Relaxed surfaces of PrNi2B2C (I4/mmm)

Miller indices refer to the conventional cell with roughly a = 3.7 Å, c = 9.9 Å. A slab's termination, or an adsorbate's site, needn't be the most stable one. Unless it was free, the lattice is the bulk crystal's, which may come from another functional.

A (112) slab (10 B, 5 C, 10 Ni and 5 Pr atoms), relaxed in r2SCAN:
30
Lattice="5.2567 0 0 0 5.6103 0 0 0 26.2495" pbc="T T F"
B 0 2.944 8.033
C 0 4.343 8.385
Pr 2.628 4.328 8.367
Ni 1.252 1.507 8.643
Ni 4.005 1.507 8.643
B 0 0.005 9.167
B 2.628 1.837 10.062
Ni 1.311 0.295 10.826
Ni 3.945 0.295 10.826
Pr 0 3.17 10.821
C 2.628 3.17 10.759
B 2.628 4.461 11.497
B 0 0.592 12.426
C 0 1.916 13.125
Pr 2.628 1.916 13.125
Ni 1.32 4.721 13.125
Ni 3.937 4.721 13.125
B 0 3.241 13.824
B 2.628 4.982 14.753
Pr 0 0.662 15.428
Ni 1.311 3.537 15.424
Ni 3.945 3.537 15.424
C 2.628 0.663 15.491
B 2.628 1.996 16.187
B 0 3.828 17.082
Ni 1.252 2.326 17.606
Ni 4.005 2.326 17.606
C 0 5.1 17.864
Pr 2.628 5.115 17.883
B 0 0.888 18.216

A (110) slab (20 B, 10 C, 20 Ni and 10 Pr atoms), relaxed in r2SCAN:
60
Lattice="5.2567 0 0 0 9.9131 0 0 0 28.7017" pbc="T T F"
Ni 1.314 2.478 8.058
Ni 3.943 2.478 8.058
C 0 5.069 8.993
Pr 2.628 5.078 9.006
Pr 0 9.792 9.006
C 2.628 9.8 8.993
B 2.628 1.381 9.08
B 0 3.576 9.08
B 0 6.466 9.365
B 2.628 8.404 9.365
Ni 1.314 2.478 10.444
Ni 3.943 2.478 10.444
Ni 1.314 7.435 10.503
Ni 3.943 7.435 10.503
C 0 0.022 11.654
Pr 2.628 0.063 11.721
B 0 1.519 11.712
B 2.628 3.438 11.712
Pr 0 4.893 11.721
C 2.628 4.934 11.654
B 2.628 6.425 11.773
B 0 8.445 11.773
Ni 1.314 2.478 13.05
Ni 3.943 2.478 13.05
Ni 1.314 7.435 13.067
Ni 3.943 7.435 13.067
B 2.628 1.494 14.346
B 0 3.463 14.346
Pr 0 0 14.351
C 2.628 0 14.351
C 0 4.957 14.351
Pr 2.628 4.957 14.351
B 0 6.45 14.356
B 2.628 8.42 14.356
Ni 1.314 2.478 15.635
Ni 3.943 2.478 15.635
Ni 1.314 7.435 15.651
Ni 3.943 7.435 15.651
B 0 1.469 16.929
B 2.628 3.488 16.929
Pr 0 5.02 16.981
C 2.628 4.979 17.048
B 2.628 6.475 16.989
B 0 8.394 16.989
Pr 2.628 9.85 16.981
C 0 9.891 17.048
Ni 1.314 2.478 18.198
Ni 3.943 2.478 18.198
Ni 1.314 7.435 18.257
Ni 3.943 7.435 18.257
B 2.628 1.509 19.337
B 0 3.447 19.337
B 0 6.337 19.622
B 2.628 8.532 19.622
Pr 0 0.121 19.696
C 2.628 0.113 19.708
C 0 4.844 19.708
Pr 2.628 4.835 19.696
Ni 1.314 7.435 20.643
Ni 3.943 7.435 20.643

A (213) slab (28 B, 14 C, 28 Ni and 14 Pr atoms), relaxed in r2SCAN:
84
Lattice="8.3115 0 0 -1.6623 11.0968 0 0 0 25.9549" pbc="T T F"
Pr -1.511 10.951 7.883
B 2.338 1.776 8.123
B 1.715 7.327 8.13
C 2.478 0.366 8.443
Ni 0.878 3.027 8.43
C 1.683 5.939 8.437
Ni 0.119 8.503 8.516
Ni 3.249 3.374 9.025
Ni 2.494 8.916 9.014
Pr 4.206 6.281 9.132
Pr 4.916 0.77 9.211
B 1.686 4.672 9.202
B 0.876 10.171 9.208
B 7.505 2.467 9.375
B 6.616 8.089 9.399
Ni 5.89 3.716 9.786
Ni 5.008 9.262 9.771
C 7.447 1.089 9.916
C 6.623 6.719 9.93
Ni -0.015 4.179 10.408
Ni -0.839 9.68 10.455
B 6.624 5.413 10.64
B 5.789 10.898 10.674
Pr 1.641 1.481 10.783
B 4.202 3.179 10.766
Pr 0.817 6.983 10.751
B 3.34 8.727 10.803
Ni 2.493 4.484 11.135
Ni 1.659 10.023 11.145
C 4.167 1.833 11.448
C 3.347 7.376 11.453
Ni 4.987 4.862 11.852
Ni 4.149 10.392 11.877
B 4.166 0.525 12.159
Pr 6.645 2.242 12.233
B 3.336 6.067 12.16
B 0.819 3.96 12.294
Pr 5.807 7.769 12.269
B 0.013 9.497 12.329
Ni 7.46 5.215 12.6
Ni 6.636 10.755 12.601
C 0.819 2.624 12.969
C 0.013 8.154 12.986
Ni 2.507 0.023 13.354
Ni 1.682 5.563 13.355
B 0.818 1.281 13.626
Pr 3.335 3.009 13.686
B 0.012 6.818 13.661
Pr 2.498 8.536 13.722
B 5.807 4.711 13.795
B 4.976 10.253 13.796
Ni 4.994 0.386 14.078
Ni 4.155 5.916 14.103
C 5.795 3.402 14.502
C 4.976 8.945 14.507
Ni 7.484 0.755 14.81
Ni 6.65 6.293 14.82
B 5.803 2.05 15.152
Pr 0.014 3.795 15.204
B 4.941 7.598 15.189
Pr -0.809 9.297 15.172
B 2.519 5.364 15.315
B 1.692 10.976 15.281
Ni 1.671 1.098 15.5
Ni 0.846 6.599 15.546
C 2.519 4.059 16.025
C 1.695 9.689 16.039
Ni 4.134 1.516 16.184
Ni 3.252 7.062 16.169
B 2.527 2.688 16.556
B 1.637 8.31 16.579
B -0.045 0.607 16.747
Pr 4.227 10.008 16.744
Pr 4.937 4.497 16.823
B -0.855 6.105 16.753
Ni 6.649 1.861 16.941
Ni 5.893 7.404 16.93
Ni 0.712 2.275 17.439
C 7.46 4.839 17.518
Ni -0.047 7.75 17.525
C 6.665 10.412 17.512
B 7.428 3.451 17.825
B 6.804 9.002 17.832
Pr 0.68 10.924 18.072
